Relaxed point defects in MgF2 (Pbcn)

Each is one defect in a periodic cell, named by the atoms that it adds and removes. Nearby atoms may have rearranged, and its site needn't be the most stable one. Unless it was free, the lattice is the bulk crystal's, which may come from another functional.

One interstitial C atom (CF64Mg32, charge +1, atomic moments summing to 0.7 μB), loosely relaxed in r2SCAN:
97
Lattice="9.1637 -5.5541 0 9.1637 5.5541 0 0 -5.5541 10.0897" pbc="T T T"
F 5.846 -3.424 0.427
F 10.428 -3.403 0.413
F 1.105 -0.665 0.444
F 10.212 -0.636 0.392
F 14.832 -0.63 0.423
F 10.407 2.105 0.426
F 5.646 -0.643 0.453
F 5.791 2.161 0.461
Mg 9.233 -4.703 1.25
Mg 2.317 -1.956 1.27
Mg 6.892 -1.903 1.262
Mg 11.457 -1.894 1.256
Mg 16.059 -1.91 1.279
Mg 13.776 0.849 1.266
Mg 4.563 0.875 1.278
Mg 9.155 0.856 1.255
F 8.009 -3.398 2.04
F 12.505 -3.398 2.106
F 3.543 -0.665 2.083
F 8.116 -0.636 2.123
F 12.703 -0.643 2.109
F 17.313 -0.65 2.087
F 7.934 2.12 2.117
F 12.547 2.108 2.104
F 5.67 -4.954 2.939
F 10.269 -4.956 2.908
F 1.277 -2.205 2.918
F 15.009 -2.153 2.947
F 10.389 -2.135 2.935
F 5.635 0.641 2.915
F 10.22 0.626 2.944
F 5.871 -2.185 2.978
Mg 7.025 -3.732 3.642
Mg 9.223 -6.514 3.728
Mg 4.575 -0.856 3.732
Mg 11.438 -3.644 3.754
Mg 9.177 -0.855 3.797
Mg 13.748 -0.925 3.773
Mg 6.882 1.882 3.794
Mg 11.501 1.87 3.764
F 8.262 -4.98 4.53
F 12.644 -4.913 4.605
F 3.382 -2.154 4.59
F 12.459 -2.157 4.646
F 17.116 -2.166 4.633
F 12.734 0.611 4.649
F 7.876 -2.066 4.694
F 8.122 0.619 4.717
F 5.627 -0.419 5.343
F 10.289 -6.297 5.419
F 1.319 -3.445 5.447
F 10.348 -3.449 5.441
F 14.995 -3.427 5.463
F 14.672 -0.849 5.521
F 10.236 -0.647 5.479
C 6.29 -3.888 5.731
F 5.509 -2.752 5.886
Mg 9.265 -4.854 6.207
Mg 6.886 -7.528 6.312
Mg 11.537 -7.521 6.296
Mg 13.688 -4.63 6.272
Mg 11.385 -1.986 6.318
Mg 6.899 -1.373 6.318
Mg 9.274 0.914 6.35
Mg 4.421 -4.977 6.407
F 7.419 -3.597 6.721
F 8.115 -6.202 7.109
F 12.777 -6.247 7.125
F 3.358 -3.512 7.166
F 12.435 -3.472 7.16
F 17.135 -3.422 7.175
F 8.261 -0.568 7.24
F 12.608 -0.798 7.28
F 10.172 -4.92 7.941
F 14.845 -4.926 7.912
F 5.833 -7.72 8.007
F 10.448 -7.692 7.963
F 1.129 -4.922 8.029
F 10.318 -2.221 7.984
F 5.566 -4.95 8.064
F 6.001 -2.006 8.078
Mg 9.166 -6.449 8.811
Mg 13.779 -6.399 8.844
Mg 11.425 -3.69 8.848
Mg 16.067 -3.665 8.844
Mg 4.584 -6.501 8.919
Mg 6.777 -3.651 8.923
Mg 2.33 -3.639 8.863
Mg 9.232 -0.876 8.905
F 8.1 -4.904 9.622
F 7.93 -7.686 9.667
F 12.541 -7.682 9.668
F 3.535 -4.938 9.703
F 12.723 -4.92 9.66
F 17.316 -4.927 9.691
F 7.973 -2.196 9.685
F 12.492 -2.2 9.687

One interstitial C atom (CF64Mg32, charge +3, atomic moments summing to 0.7 μB), loosely relaxed in r2SCAN:
97
Lattice="9.1637 -5.5541 0 9.1637 5.5541 0 0 -5.5541 10.0897" pbc="T T T"
F 10.435 -3.388 0.359
F 5.67 -0.623 0.438
F 10.185 -0.616 0.414
F 14.767 -0.621 0.38
F 10.403 2.165 0.396
F 5.893 -3.455 0.522
F 1.069 -0.677 0.484
F 5.753 2.18 0.498
Mg 9.296 -4.671 1.173
Mg 2.348 -1.945 1.247
Mg 13.669 0.84 1.223
Mg 9.151 0.934 1.207
Mg 11.411 -1.904 1.251
Mg 15.985 -1.869 1.283
Mg 6.927 -1.844 1.293
Mg 4.548 0.868 1.3
F 8.163 -3.306 1.959
F 12.454 -3.419 2.102
F 3.586 -0.696 2.078
F 12.623 -0.661 2.097
F 7.945 2.224 2.104
F 12.573 2.152 2.097
F 7.953 -5.98 2.176
F 8.127 -0.555 2.161
F 10.177 -4.948 2.913
F 1.318 -2.168 2.903
F 14.64 0.507 2.904
F 5.666 0.583 2.931
F 10.259 0.744 2.87
F 14.971 -2.161 2.965
F 10.369 -2.11 2.966
Mg 7.097 -4.257 3.144
F 6.074 -2.338 3.081
Mg 9.231 -6.558 3.714
Mg 11.393 -3.657 3.735
Mg 4.631 -0.95 3.706
Mg 9.318 -0.674 3.712
Mg 13.654 -0.975 3.782
Mg 6.88 1.882 3.775
Mg 11.547 1.908 3.753
F 12.593 -4.966 4.514
F 8.174 -5.005 4.593
F 3.489 -2.226 4.634
F 17.109 -2.171 4.623
F 12.467 -2.228 4.686
F 8.106 0.578 4.718
F 12.681 0.574 4.659
F 7.579 -1.996 5.244
F 10.334 -6.333 5.346
F 1.337 -3.445 5.426
F 10.288 -3.449 5.427
F 10.228 -0.647 5.433
F 5.521 -0.493 5.396
F 5.642 -6.162 5.457
F 14.962 -3.42 5.455
C 7.136 -3.21 5.57
F 5.814 -3.236 5.688
Mg 13.529 -4.56 6.143
Mg 9.398 -4.958 6.234
Mg 6.873 -7.498 6.299
Mg 11.561 -7.53 6.281
Mg 11.37 -1.948 6.322
Mg 4.423 -4.893 6.377
Mg 9.315 0.925 6.355
F 7.734 -3.572 6.731
Mg 6.58 -0.665 6.885
F 8.168 -6.232 7.097
F 12.738 -6.184 7.115
F 12.402 -3.434 7.145
F 17.068 -3.504 7.155
F 3.422 -3.441 7.16
F 12.651 -0.762 7.224
F 8.345 -0.615 7.236
F 10.446 -7.704 7.929
F 14.838 -4.924 7.919
F 5.838 -7.701 7.996
F 1.165 -4.937 8.023
F 5.633 -4.894 7.952
F 10.231 -4.949 7.96
F 10.322 -2.215 7.976
F 5.868 -2.043 8.007
Mg 9.189 -6.446 8.825
Mg 2.351 -3.64 8.833
Mg 11.422 -3.643 8.837
Mg 4.601 -6.46 8.884
Mg 13.624 -6.413 8.871
Mg 16.071 -3.586 8.899
Mg 9.265 -0.893 8.916
Mg 6.726 -3.643 8.978
F 8.104 -4.858 9.596
F 12.675 -4.897 9.638
F 12.497 -7.696 9.685
F 7.923 -7.644 9.674
F 3.571 -4.923 9.677
F 17.31 -4.927 9.662
F 12.515 -2.169 9.662
F 7.881 -2.131 9.66

One interstitial C atom (CF128Mg64, atomic moments summing to 1.2 μB), relaxed in r2SCAN:
193
Lattice="-9.1637 0 -10.0897 -9.1637 0 10.0897 -9.1637 11.1081 0" pbc="T T T"
Mg -9.17 0.866 -8.81
Mg -11.461 3.647 -8.823
Mg -13.745 6.432 -8.829
Mg -16.046 9.191 -8.828
F -10.409 2.143 -7.975
F -14.796 4.917 -7.994
F -14.996 7.69 -7.962
F -19.403 10.478 -7.985
F -17.235 8.909 -7.263
F -12.514 3.423 -7.151
F -12.679 6.197 -7.165
F -8.11 0.62 -7.139
Mg -11.468 1.91 -6.306
Mg -13.762 4.691 -6.318
Mg -16.111 7.482 -6.328
Mg -18.343 10.231 -6.309
F -15.389 9.249 -5.662
F -10.232 0.649 -5.469
F -5.594 0.682 -5.455
F -15 3.411 -5.457
F -10.42 3.422 -5.452
F -14.884 6.148 -5.453
F -10.152 6.182 -5.484
F -19.584 8.967 -5.461
F -13.625 8.259 -4.855
F -12.502 2.106 -4.622
F -7.925 2.128 -4.627
F -12.799 4.814 -4.59
F -17.295 4.886 -4.616
C -12.451 7.605 -4.59
F -17.122 7.671 -4.629
F -21.867 10.454 -4.635
F -17.366 10.473 -4.591
Mg -13.751 0.849 -3.783
Mg -9.193 0.88 -3.784
Mg -4.564 0.87 -3.784
Mg -16.076 3.586 -3.785
Mg -11.471 3.63 -3.775
Mg -6.87 3.634 -3.778
Mg -18.346 6.403 -3.778
Mg -9.145 6.414 -3.784
Mg -20.626 9.196 -3.781
Mg -16.095 9.204 -3.797
Mg -11.296 9.302 -3.765
Mg -13.925 6.22 -3.687
F -14.774 10.423 -2.978
F -15.009 2.097 -2.938
F -10.413 2.146 -2.926
F -5.822 2.122 -2.937
F -19.391 4.906 -2.933
F -10.236 4.927 -2.946
F -15.074 7.616 -2.921
F -19.573 7.686 -2.939
F -10.314 7.731 -2.903
F -23.954 10.449 -2.938
F -19.414 10.484 -2.922
F -14.875 4.798 -2.834
F -12.701 0.636 -2.108
F -8.12 0.644 -2.114
F -3.528 0.644 -2.107
F -17.114 3.379 -2.102
F -12.517 3.402 -2.09
F -7.928 3.414 -2.109
F -17.297 6.181 -2.098
F -12.751 6.152 -2.065
F -8.104 6.179 -2.109
F -21.676 8.962 -2.107
F -17.103 8.974 -2.101
F -12.455 9.01 -2.122
Mg -11.462 1.9 -1.255
Mg -6.876 1.906 -1.266
Mg -18.337 4.667 -1.265
Mg -9.174 4.683 -1.268
Mg -20.618 7.459 -1.261
Mg -11.465 7.459 -1.292
Mg -22.912 10.232 -1.261
Mg -13.742 10.23 -1.277
Mg -18.334 10.251 -1.269
Mg -16.036 1.897 -1.243
Mg -13.747 4.64 -1.19
Mg -16.061 7.453 -1.243
F -14.793 0.632 -0.416
F -10.214 0.646 -0.413
F -5.632 0.632 -0.432
F -1.041 0.646 -0.404
F -19.575 3.418 -0.406
F -14.989 3.381 -0.381
F -10.414 3.418 -0.414
F -5.824 3.416 -0.422
F -19.374 6.185 -0.419
F -14.817 6.173 -0.393
F -10.226 6.193 -0.428
F -5.626 6.194 -0.414
F -24.147 8.962 -0.41
F -19.572 8.981 -0.437
F -14.988 8.965 -0.427
F -10.396 8.972 -0.412
F -17.09 2.124 0.432
F -12.508 2.135 0.419
F -7.92 2.138 0.408
F -3.341 2.134 0.416
F -21.86 4.914 0.416
F -17.274 4.887 0.408
F -8.124 4.91 0.406
F -21.662 7.697 0.419
F -17.083 7.685 0.42
F -12.516 7.688 0.391
F -7.919 7.672 0.398
F -26.434 10.474 0.43
F -21.851 10.477 0.401
F -17.274 10.468 0.405
F -12.701 10.462 0.405
F -12.697 4.901 0.452
Mg -4.583 0.863 1.249
Mg -18.297 6.39 1.239
Mg -20.607 9.227 1.236
Mg -13.748 0.864 1.259
Mg -9.157 0.875 1.251
Mg -16.04 3.628 1.279
Mg -11.449 3.632 1.274
Mg -6.876 3.652 1.251
Mg -13.746 6.426 1.266
Mg -9.177 6.422 1.252
Mg -16.032 9.201 1.252
Mg -11.46 9.192 1.252
F -19.504 7.71 2.02
F -14.987 2.125 2.118
F -10.403 2.127 2.113
F -5.816 2.142 2.091
F -19.376 4.918 2.114
F -14.802 4.907 2.111
F -10.218 4.904 2.105
F -14.985 7.692 2.103
F -10.441 7.667 2.093
F -23.951 10.463 2.078
F -19.357 10.477 2.099
F -14.798 10.469 2.1
F -12.695 0.632 2.93
F -3.542 0.646 2.931
F -8.093 0.653 2.918
F -17.092 3.397 2.943
F -12.505 3.41 2.945
F -7.919 3.417 2.929
F -17.263 6.181 2.927
F -12.705 6.193 2.942
F -8.131 6.174 2.926
F -21.623 8.98 2.927
F -17.071 8.979 2.931
F -12.511 8.969 2.931
Mg -20.463 7.443 3.66
Mg -16.035 1.898 3.794
Mg -11.458 1.896 3.791
Mg -6.855 1.913 3.764
Mg -18.312 4.663 3.79
Mg -13.748 4.681 3.785
Mg -9.168 4.676 3.779
Mg -16.032 7.462 3.778
Mg -11.462 7.458 3.783
Mg -22.932 10.235 3.783
Mg -13.747 10.238 3.776
Mg -18.283 10.275 3.768
F -10.191 0.649 4.64
F -5.633 0.638 4.623
F -14.997 3.426 4.631
F -10.405 3.413 4.63
F -14.796 6.194 4.629
F -10.217 6.188 4.627
F -19.473 8.99 4.601
F -14.984 8.97 4.625
F -7.924 2.122 5.433
F -21.779 10.526 5.446
F -12.502 2.151 5.464
F -17.271 4.894 5.469
F -12.697 4.912 5.459
F -17.072 7.681 5.459
F -12.508 7.682 5.461
F -17.262 10.474 5.468
Mg -9.135 0.89 6.319
Mg -11.459 3.644 6.305
Mg -13.747 6.416 6.305
Mg -16.03 9.191 6.303
F -10.397 2.144 7.156
F -14.789 4.901 7.153
F -14.987 7.68 7.151
F -19.323 10.535 7.198
F -8.089 0.639 7.995
F -12.503 3.415 7.985
F -12.695 6.193 7.983
F -17.07 8.977 7.988
Mg -11.448 1.908 8.833
Mg -13.742 4.684 8.83
Mg -16.032 7.454 8.825
Mg -18.298 10.242 8.86

One interstitial C atom (CF128Mg64, charge -1, atomic moments summing to 0.5 μB), loosely relaxed in r2SCAN:
193
Lattice="-9.1637 0 -10.0897 -9.1637 0 10.0897 -9.1637 11.1081 0" pbc="T T T"
F -17.467 10.293 -9.799
Mg -9.263 0.772 -8.875
Mg -11.454 3.65 -8.826
Mg -13.746 6.435 -8.821
Mg -16.031 9.313 -8.8
F -10.466 2.131 -8.03
F -14.774 4.893 -7.982
F -15.016 7.628 -7.986
F -19.571 10.416 -8.02
C -7.977 0.687 -7.166
F -17.109 8.904 -7.162
F -12.502 3.422 -7.147
F -12.682 6.19 -7.15
Mg -18.383 10.234 -6.38
Mg -11.433 1.901 -6.322
Mg -13.737 4.682 -6.302
Mg -16.035 7.46 -6.321
F -14.982 3.412 -5.459
F -10.388 3.414 -5.46
F -14.79 6.187 -5.466
F -19.588 8.965 -5.471
F -14.973 8.974 -5.465
F -10.242 0.636 -5.437
F -5.502 0.662 -5.443
F -10.198 6.173 -5.428
F -12.5 2.136 -4.641
F -17.277 4.9 -4.63
F -12.688 4.895 -4.625
F -17.069 7.662 -4.63
F -12.483 7.652 -4.633
F -17.336 10.409 -4.59
F -21.865 10.462 -4.633
F -7.89 2.207 -4.517
Mg -13.742 0.872 -3.79
Mg -9.136 0.865 -3.812
Mg -4.549 0.871 -3.765
Mg -16.037 3.632 -3.785
Mg -11.438 3.625 -3.781
Mg -18.321 6.418 -3.787
Mg -13.75 6.405 -3.793
Mg -9.139 6.423 -3.762
Mg -20.606 9.208 -3.786
Mg -16.042 9.198 -3.802
Mg -11.448 9.152 -3.792
Mg -6.86 3.685 -3.716
F -14.998 2.122 -2.935
F -10.394 2.125 -2.933
F -5.79 2.148 -2.906
F -19.367 4.915 -2.931
F -14.796 4.897 -2.945
F -10.202 4.902 -2.927
F -19.555 7.691 -2.94
F -14.983 7.681 -2.946
F -10.406 7.665 -2.926
F -23.955 10.469 -2.937
F -19.389 10.478 -2.921
F -14.793 10.465 -2.948
F -8.098 0.64 -2.111
F -3.531 0.638 -2.095
F -12.696 0.651 -2.13
F -17.092 3.409 -2.121
F -12.503 3.409 -2.108
F -7.905 3.437 -2.055
F -17.27 6.184 -2.111
F -12.706 6.164 -2.117
F -8.104 6.197 -2.085
F -12.529 8.942 -2.131
F -21.66 8.971 -2.114
F -17.08 8.966 -2.109
Mg -16.06 1.882 -1.253
Mg -11.456 1.893 -1.254
Mg -6.867 1.906 -1.256
Mg -18.313 4.676 -1.252
Mg -13.759 4.658 -1.261
Mg -11.479 7.424 -1.271
Mg -20.602 7.478 -1.254
Mg -16.037 7.457 -1.271
Mg -22.89 10.247 -1.261
Mg -18.32 10.245 -1.271
Mg -13.753 10.229 -1.277
Mg -9.166 4.689 -1.242
F -1.117 0.623 -0.482
F -10.487 8.936 -0.461
F -14.78 0.635 -0.414
F -5.636 0.633 -0.418
F -10.178 0.658 -0.421
F -19.583 3.43 -0.424
F -15.003 3.403 -0.425
F -10.408 3.418 -0.413
F -5.809 3.422 -0.404
F -19.366 6.194 -0.418
F -14.803 6.183 -0.431
F -10.218 6.187 -0.405
F -5.619 6.208 -0.413
F -24.169 9.008 -0.43
F -19.547 8.969 -0.413
F -14.989 8.965 -0.425
F -21.729 10.528 0.311
F -17.137 2.145 0.372
F -12.506 2.118 0.423
F -7.909 2.132 0.424
F -3.368 2.149 0.4
F -21.847 4.929 0.424
F -17.265 4.903 0.421
F -12.71 4.893 0.413
F -8.111 4.907 0.427
F -12.549 7.649 0.39
F -21.664 7.707 0.423
F -17.075 7.682 0.409
F -7.907 7.672 0.425
F -12.735 10.443 0.402
F -17.267 10.465 0.409
Mg -11.524 9.136 1.23
Mg -13.768 0.825 1.302
Mg -9.155 0.864 1.263
Mg -4.58 0.862 1.255
Mg -16.032 3.602 1.279
Mg -11.464 3.629 1.26
Mg -6.865 3.645 1.266
Mg -18.309 6.409 1.256
Mg -13.771 6.4 1.258
Mg -9.148 6.431 1.271
Mg -20.622 9.213 1.268
Mg -16.035 9.196 1.253
F -16.113 0.228 1.877
F -23.464 10.081 2.008
F -10.39 2.136 2.108
F -5.821 2.128 2.106
F -19.363 4.908 2.117
F -14.804 4.948 2.113
F -10.209 4.9 2.1
F -19.543 7.674 2.091
F -14.988 7.695 2.101
F -10.436 7.661 2.093
F -19.35 10.458 2.104
F -14.803 10.466 2.105
F -14.791 2.302 2.154
F -12.642 0.644 2.949
F -8.105 0.641 2.938
F -3.556 0.655 2.943
F -7.917 3.411 2.939
F -12.691 6.201 2.926
F -8.11 6.167 2.946
F -12.552 8.935 2.934
F -17.071 8.985 2.937
F -12.457 3.455 2.969
F -16.977 3.579 2.993
F -17.296 6.245 2.954
F -21.515 8.955 3.027
Mg -11.44 1.921 3.787
Mg -6.866 1.907 3.781
Mg -18.306 4.697 3.803
Mg -13.73 4.713 3.779
Mg -9.16 4.683 3.779
Mg -20.564 7.426 3.784
Mg -16.026 7.474 3.785
Mg -11.458 7.463 3.786
Mg -22.82 10.208 3.819
Mg -18.321 10.234 3.786
Mg -13.743 10.242 3.779
Mg -15.913 2.032 3.888
F -10.204 0.639 4.619
F -5.634 0.641 4.632
F -10.381 3.415 4.642
F -14.775 6.224 4.637
F -10.212 6.193 4.629
F -14.987 8.983 4.633
F -14.916 3.495 4.737
F -19.504 8.93 4.661
F -12.474 2.144 5.475
F -7.92 2.129 5.453
F -17.255 4.938 5.491
F -12.675 4.941 5.467
F -17.071 7.689 5.463
F -12.5 7.694 5.467
F -21.811 10.449 5.497
F -17.27 10.472 5.457
Mg -9.169 0.873 6.296
Mg -11.446 3.661 6.305
Mg -13.734 6.439 6.322
Mg -16.031 9.203 6.311
F -10.406 2.142 7.149
F -19.405 10.459 7.095
F -14.78 4.946 7.184
F -14.981 7.7 7.164
F -17.117 8.947 7.942
F -8.138 0.622 7.964
F -12.504 3.439 7.977
F -12.677 6.207 7.995
Mg -11.472 1.932 8.821
Mg -13.734 4.702 8.847
Mg -18.41 10.193 8.754
Mg -16.037 7.489 8.853

One interstitial S atom (F64Mg32S, charge -2), loosely relaxed in r2SCAN:
97
Lattice="9.1637 -5.5541 0 9.1637 5.5541 0 0 -5.5541 10.0897" pbc="T T T"
F 5.882 -3.468 0.243
F 10.317 2.216 0.343
F 10.449 -3.405 0.433
F 5.634 -0.639 0.405
F 10.311 -0.586 0.383
F 1.073 -0.625 0.455
F 14.822 -0.6 0.473
F 5.768 2.15 0.507
Mg 11.553 -1.865 1.234
Mg 9.194 0.895 1.232
Mg 9.182 -4.665 1.286
Mg 2.277 -1.926 1.308
Mg 16.016 -1.887 1.317
Mg 4.548 0.815 1.282
Mg 6.791 -1.943 1.38
Mg 13.809 1.077 1.369
F 8.231 -0.656 1.959
F 12.174 1.939 2.045
F 7.85 -3.493 2.078
F 12.542 -3.421 2.097
F 17.316 -0.667 2.105
F 3.468 -0.611 2.125
F 12.79 -0.63 2.11
F 7.919 2.126 2.103
F 5.074 -2.576 2.29
F 10.557 -2.063 2.85
F 5.688 0.604 2.864
F 10.16 0.706 2.945
F 5.717 -4.965 3.005
F 10.183 -4.894 2.991
F 15.007 -2.16 2.995
F 1.228 -2.122 2.976
F 6.666 -1.676 3.547
Mg 4.78 -1.047 3.736
Mg 9.214 -0.827 3.686
Mg 9.146 -6.464 3.812
Mg 11.514 -3.683 3.802
Mg 13.771 -0.861 3.797
Mg 6.878 1.839 3.787
Mg 11.421 1.901 3.842
Mg 6.972 -3.678 3.884
F 12.885 -4.976 4.503
F 17.122 -2.259 4.615
F 3.359 -2.147 4.633
F 12.523 -2.124 4.625
F 8.141 0.608 4.642
F 12.759 0.686 4.606
F 7.926 -5.254 4.688
S 8.758 -2.564 5.086
F 5.586 -6.246 5.517
F 10.184 -6.244 5.473
F 1.235 -3.358 5.505
F 5.799 -3.435 5.517
F 15.015 -3.445 5.47
F 10.489 -0.37 5.459
F 5.604 -0.691 5.621
F 11.036 -3.86 5.709
Mg 6.927 -7.457 6.273
Mg 11.473 -7.427 6.322
Mg 4.568 -4.712 6.331
Mg 13.714 -4.679 6.295
Mg 9.169 -4.634 6.314
Mg 11.401 -1.941 6.275
Mg 9.201 0.833 6.317
Mg 6.889 -1.951 6.446
F 17.148 -3.413 7.127
F 8.161 -6.233 7.176
F 12.659 -6.141 7.213
F 3.339 -3.411 7.152
F 12.67 -0.649 7.171
F 12.71 -3.312 7.337
F 8.094 -0.573 7.285
F 7.821 -3.581 7.425
F 10.431 -7.675 8.019
F 5.913 -7.65 7.966
F 1.067 -4.905 8.03
F 5.563 -4.918 8.038
F 10.215 -4.901 8.038
F 14.833 -4.902 7.976
F 10.431 -2.123 8.001
F 5.783 -2.133 8.095
Mg 4.583 -6.485 8.82
Mg 2.31 -3.633 8.837
Mg 11.487 -3.637 8.845
Mg 16.12 -3.637 8.781
Mg 9.164 -6.409 8.863
Mg 13.777 -6.328 8.884
Mg 9.177 -0.888 8.885
Mg 6.782 -3.682 8.967
F 7.964 -7.696 9.713
F 12.555 -7.676 9.656
F 3.524 -4.922 9.679
F 8.089 -4.931 9.723
F 12.726 -4.867 9.739
F 17.33 -4.901 9.696
F 7.89 -2.121 9.742
F 12.507 -2.126 9.749

One interstitial S atom (F64Mg32S), loosely relaxed in r2SCAN:
97
Lattice="9.1637 -5.5541 0 9.1637 5.5541 0 0 -5.5541 10.0897" pbc="T T T"
F 5.799 -3.374 0.394
F 10.388 -3.429 0.427
F 1.047 -0.633 0.441
F 5.65 -0.61 0.398
F 14.778 -0.632 0.399
F 5.827 2.148 0.417
F 10.42 2.16 0.407
F 10.247 -0.622 0.483
Mg 6.87 -1.878 1.25
Mg 13.684 0.908 1.165
Mg 9.143 -4.681 1.301
Mg 2.314 -1.878 1.253
Mg 11.444 -1.944 1.267
Mg 16.026 -1.893 1.26
Mg 4.594 0.881 1.27
Mg 9.186 0.9 1.278
F 12.642 -0.619 2.037
F 7.871 -3.413 2.127
F 12.497 -3.418 2.114
F 3.535 -0.613 2.121
F 8.114 -0.62 2.099
F 7.927 2.15 2.095
F 12.481 2.155 2.077
F 17.269 -0.649 2.159
F 5.523 -4.798 2.772
F 10.229 -4.946 2.942
F 1.257 -2.152 2.904
F 10.344 -2.18 2.908
F 14.976 -2.144 2.939
F 5.783 -2.046 2.895
F 5.638 0.672 2.944
F 10.213 0.647 2.965
Mg 13.673 -0.848 3.665
Mg 9.219 -6.487 3.776
Mg 11.425 -3.651 3.787
Mg 6.708 -3.548 3.754
Mg 9.152 -0.892 3.771
Mg 4.574 -0.811 3.815
Mg 6.92 1.888 3.784
Mg 11.46 1.935 3.775
F 12.39 -2.098 4.524
F 8.267 -4.777 4.602
F 17.364 -2.382 4.647
F 3.289 -2.066 4.611
F 7.877 -2.134 4.615
F 8.123 0.576 4.65
F 12.728 0.696 4.603
F 12.714 -4.848 4.651
S 6.582 -5.729 5.182
F 5.617 -3.114 5.436
F 10.226 -0.668 5.437
F 10.223 -6.186 5.465
F 1.315 -3.46 5.507
F 10.434 -3.429 5.509
F 15.122 -3.428 5.503
F 5.659 -0.542 5.464
F 14.202 -1.017 5.661
Mg 11.46 -7.442 6.328
Mg 4.534 -4.563 6.332
Mg 13.785 -4.632 6.32
Mg 6.865 -1.858 6.31
Mg 11.485 -1.875 6.301
Mg 9.224 0.806 6.303
Mg 7.153 -7.638 6.406
Mg 9.242 -4.688 6.408
F 12.713 -6.157 7.132
F 7.901 -3.448 7.129
F 3.349 -3.341 7.203
F 12.564 -3.337 7.151
F 8.151 -0.676 7.164
F 8.326 -6.297 7.269
F 17.191 -3.542 7.266
F 12.554 -0.52 7.268
F 5.925 -7.677 7.996
F 10.453 -7.686 8.029
F 1.054 -4.923 8.017
F 5.598 -4.871 7.991
F 10.288 -4.903 8.044
F 14.812 -4.899 8.002
F 5.845 -2.117 8
F 10.404 -2.137 7.977
Mg 4.605 -6.406 8.81
Mg 13.738 -6.431 8.813
Mg 6.884 -3.642 8.837
Mg 11.479 -3.588 8.824
Mg 9.249 -6.434 8.932
Mg 2.297 -3.665 8.852
Mg 16.058 -3.668 8.889
Mg 9.176 -0.869 8.853
F 12.684 -4.9 9.608
F 7.971 -7.71 9.721
F 12.507 -7.69 9.69
F 3.537 -4.905 9.71
F 8.145 -4.905 9.683
F 17.265 -4.945 9.729
F 7.935 -2.139 9.686
F 12.534 -2.115 9.674

One interstitial S atom (F64Mg32S, charge +2), relaxed in r2SCAN:
97
Lattice="9.1637 -5.5541 0 9.1637 5.5541 0 0 -5.5541 10.0897" pbc="T T T"
F 5.801 -3.413 0.358
F 0.988 -0.654 0.412
F 5.628 -0.693 0.358
F 10.201 -0.691 0.416
F 14.742 -0.693 0.439
F 5.823 2.071 0.366
F 10.38 2.113 0.381
Mg 4.589 0.771 1.113
Mg 8.942 -4.869 1.237
Mg 15.96 -1.986 1.227
Mg 2.258 -1.931 1.244
Mg 6.877 -1.938 1.216
Mg 11.588 -1.773 1.229
Mg 9.141 0.86 1.226
Mg 13.736 0.927 1.213
F 10.362 -3.44 1.285
F 12.799 -3.264 1.893
F 7.831 -3.497 2.044
F 3.532 -0.634 2.08
F 8.079 -0.648 2.115
F 12.741 -0.539 2.136
F 7.844 2.096 2.1
F 12.491 2.16 2.109
F 17.165 -0.756 2.164
F 10.237 -5.279 2.922
F 5.666 -4.832 2.885
F 1.169 -2.2 2.909
F 5.846 -2.093 2.914
F 10.106 0.726 2.948
F 14.843 -2.189 3.036
F 10.586 -1.707 3.032
F 5.483 0.765 2.982
S 10.408 -3.528 3.358
Mg 13.277 -3.469 3.728
Mg 9.075 -6.594 3.846
Mg 6.894 -3.605 3.779
Mg 4.539 -0.978 3.791
Mg 9.068 -0.734 3.832
Mg 13.8 -0.62 3.797
Mg 6.949 1.87 3.793
Mg 11.411 1.915 3.781
F 8.124 -4.945 4.58
F 3.261 -2.138 4.621
F 7.943 -2.121 4.62
F 12.702 0.734 4.648
F 12.719 -5.001 4.685
F 16.987 -2.2 4.678
F 12.629 -1.964 4.655
F 8.044 0.638 4.717
F 14.779 -3.459 5.311
F 10.37 -3.433 5.318
F 5.838 -3.412 5.435
F 10.144 -6.24 5.472
F 5.671 -6.145 5.459
F 1.18 -3.423 5.47
F 5.625 -0.682 5.452
F 10.191 -0.63 5.476
Mg 6.804 -7.469 6.331
Mg 11.405 -7.472 6.3
Mg 9.107 -4.753 6.306
Mg 4.612 -4.664 6.316
Mg 6.873 -1.924 6.311
Mg 11.47 -1.884 6.275
Mg 13.716 -4.807 6.385
Mg 9.148 0.86 6.363
F 12.463 -3.456 7.082
F 16.991 -3.456 7.102
F 3.356 -3.403 7.078
F 7.924 -3.445 7.123
F 12.682 -0.621 7.128
F 12.655 -6.255 7.19
F 8.071 -6.237 7.157
F 8.104 -0.666 7.155
F 5.758 -7.757 7.946
F 10.199 -4.959 7.943
F 10.391 -2.178 7.915
F 10.368 -7.781 8.009
F 14.774 -4.975 8.002
F 1.029 -4.932 8.032
F 5.616 -4.947 7.992
F 5.811 -2.182 7.978
Mg 2.368 -3.708 8.678
Mg 4.55 -6.486 8.781
Mg 9.149 -6.452 8.814
Mg 13.733 -6.486 8.839
Mg 6.886 -3.689 8.796
Mg 11.432 -3.68 8.796
Mg 16.006 -3.679 8.8
Mg 9.149 -0.948 8.799
F 7.948 -7.76 9.65
F 12.415 -7.763 9.62
F 3.466 -4.972 9.626
F 17.233 -4.965 9.625
F 12.47 -2.168 9.648
F 8.104 -4.959 9.658
F 12.657 -4.969 9.666
F 7.906 -2.178 9.679
